Relaxed crystal structures

Rb2ZnGeO4 (Pc), relaxed in r2SCAN:
{"group": "Pn", "cell": {"a": 8.302, "b": 5.696, "c": 5.598, "beta": 90.29}, "sites": [["Rb", "2a", 0.125, 0.2541, 0.5], ["Rb", "2a", 0.3795, 0.7648, 0.4965], ["Zn", "2a", 0.1278, 0.7666, 0.0069], ["Ge", "2a", 0.3793, 0.2746, 0.0079], ["O", "2a", 0.0551, 0.7747, 0.3403], ["O", "2a", 0.4332, 0.264, 0.3131], ["O", "2a", 0.2216, 0.0783, 0.9459], ["O", "2a", 0.307, 0.5583, 0.9406]]}

Cs3ZnGaO4 (P212121), relaxed in r2SCAN:
{"group": "P2_12_12_1", "cell": {"a": 6.595, "b": 10.676, "c": 10.819}, "sites": [["Cs", "4a", 0.8631, 0.2544, 0.5825], ["Cs", "4a", 0.0732, 0.9332, 0.6047], ["Cs", "4a", 0.0591, 0.5872, 0.5787], ["Zn", "4a", 0.9439, 0.1294, 0.2443], ["Ga", "4a", 0.9651, 0.3806, 0.2318], ["O", "4a", 0.0889, 0.2558, 0.1363], ["O", "4a", 0.7839, 0.2725, 0.3123], ["O", "4a", 0.1365, 0.0226, 0.3476], ["O", "4a", 0.8489, 0.9708, 0.1693]]}

Cs3ZnAlO4 (C2), relaxed in r2SCAN:
{"group": "C2", "cell": {"a": 11.449, "b": 6.713, "c": 10.47, "beta": 109.99}, "sites": [["Cs", "4c", 0.3379, 0.134, 0.5476], ["Cs", "4c", 0.3349, 0.9383, 0.2069], ["Cs", "4c", 0.3382, 0.9147, 0.8559], ["Zn", "4c", 0.987, 1.0013, 0.2449], ["Al", "2a", 0, 0.9526, 0], ["Al", "2b", 0, 0.0614, 0.5], ["O", "4c", 0.8966, 0.1004, 0.0579], ["O", "4c", 0.0756, 0.8223, 0.1557], ["O", "4c", 0.0711, 0.1956, 0.3987], ["O", "4c", 0.8989, 0.908, 0.3669]]}

K4MgZnO4 (I222), relaxed in HSE06:
{"group": "I222", "cell": {"a": 6.008, "b": 10.448, "c": 5.394}, "sites": [["K", "8k", 0.1334, 0.3466, 0.2524], ["Zn", "2a", 0, 0, 0], ["Mg", "2c", 0, 0, 0.5], ["O", "8k", 0.1821, 0.0951, 0.2534]]}

K4MgZnO4 (I222), relaxed in r2SCAN:
{"group": "I222", "cell": {"a": 5.975, "b": 10.432, "c": 5.362}, "sites": [["K", "8k", 0.1324, 0.3465, 0.2527], ["Zn", "2a", 0, 0, 0], ["Mg", "2c", 0, 0, 0.5], ["O", "8k", 0.1836, 0.0954, 0.253]]}

Rb4MgZnO4 (I222), relaxed in HSE06:
{"group": "I222", "cell": {"a": 6.357, "b": 10.996, "c": 5.466}, "sites": [["Rb", "8k", 0.1473, 0.3465, 0.2523], ["Zn", "2a", 0, 0, 0], ["Mg", "2c", 0, 0, 0.5], ["O", "8k", 0.1697, 0.0914, 0.2531]]}

Rb4ZnBeO4 (I222), relaxed in HSE06:
{"group": "I222", "cell": {"a": 6.477, "b": 10.894, "c": 5.132}, "sites": [["Rb", "8k", 0.1698, 0.3484, 0.245], ["Zn", "2a", 0, 0, 0], ["Be", "2c", 0, 0, 0.5], ["O", "8k", 0.1469, 0.0858, 0.2868]]}

K4CaZnO4 (I222), relaxed in HSE06:
{"group": "I222", "cell": {"a": 6.097, "b": 10.499, "c": 5.752}, "sites": [["K", "8k", 0.1242, 0.3465, 0.265], ["Zn", "2a", 0, 0, 0], ["Ca", "2c", 0, 0, 0.5], ["O", "8k", 0.1914, 0.099, 0.2245]]}

Cs4MgZnO4 (I222), relaxed in r2SCAN:
{"group": "I222", "cell": {"a": 7.442, "b": 11.303, "c": 5.436}, "sites": [["Cs", "8k", 0.1713, 0.3504, 0.2543], ["Zn", "2a", 0, 0, 0], ["Mg", "2c", 0, 0, 0.5], ["O", "8k", 0.1457, 0.0886, 0.2525]]}

Rb4MgZnO4 (I222), relaxed in r2SCAN:
{"group": "I222", "cell": {"a": 6.293, "b": 11.001, "c": 5.448}, "sites": [["Rb", "8k", 0.1453, 0.3461, 0.2524], ["Zn", "2a", 0, 0, 0], ["Mg", "2c", 0, 0, 0.5], ["O", "8k", 0.1715, 0.0914, 0.2527]]}

K4MgZnO4 (Pban), relaxed in r2SCAN:
{"group": "Pban", "origin": 1, "cell": {"a": 5.974, "b": 10.43, "c": 5.364}, "sites": [["K", "8m", 0.1323, 0.3465, 0.2467], ["Zn", "2a", 0, 0, 0], ["Mg", "2d", 0, 0, 0.5], ["O", "8m", 0.1836, 0.0954, 0.2529]]}

K4MgZnO4 (Pbam), relaxed in r2SCAN:
{"group": "Pbam", "cell": {"a": 5.969, "b": 10.427, "c": 10.76}, "sites": [["K", "4g", 0.1238, 0.3454, 0], ["K", "4h", 0.1407, 0.348, 0.5], ["K", "8i", 0.1318, 0.6537, 0.2537], ["Mg", "4e", 0, 0, 0.1253], ["Zn", "4e", 0, 0, 0.3744], ["O", "4g", 0.18, 0.0949, 0], ["O", "4h", 0.1848, 0.0957, 0.5], ["O", "8i", 0.1841, 0.9048, 0.249]]}
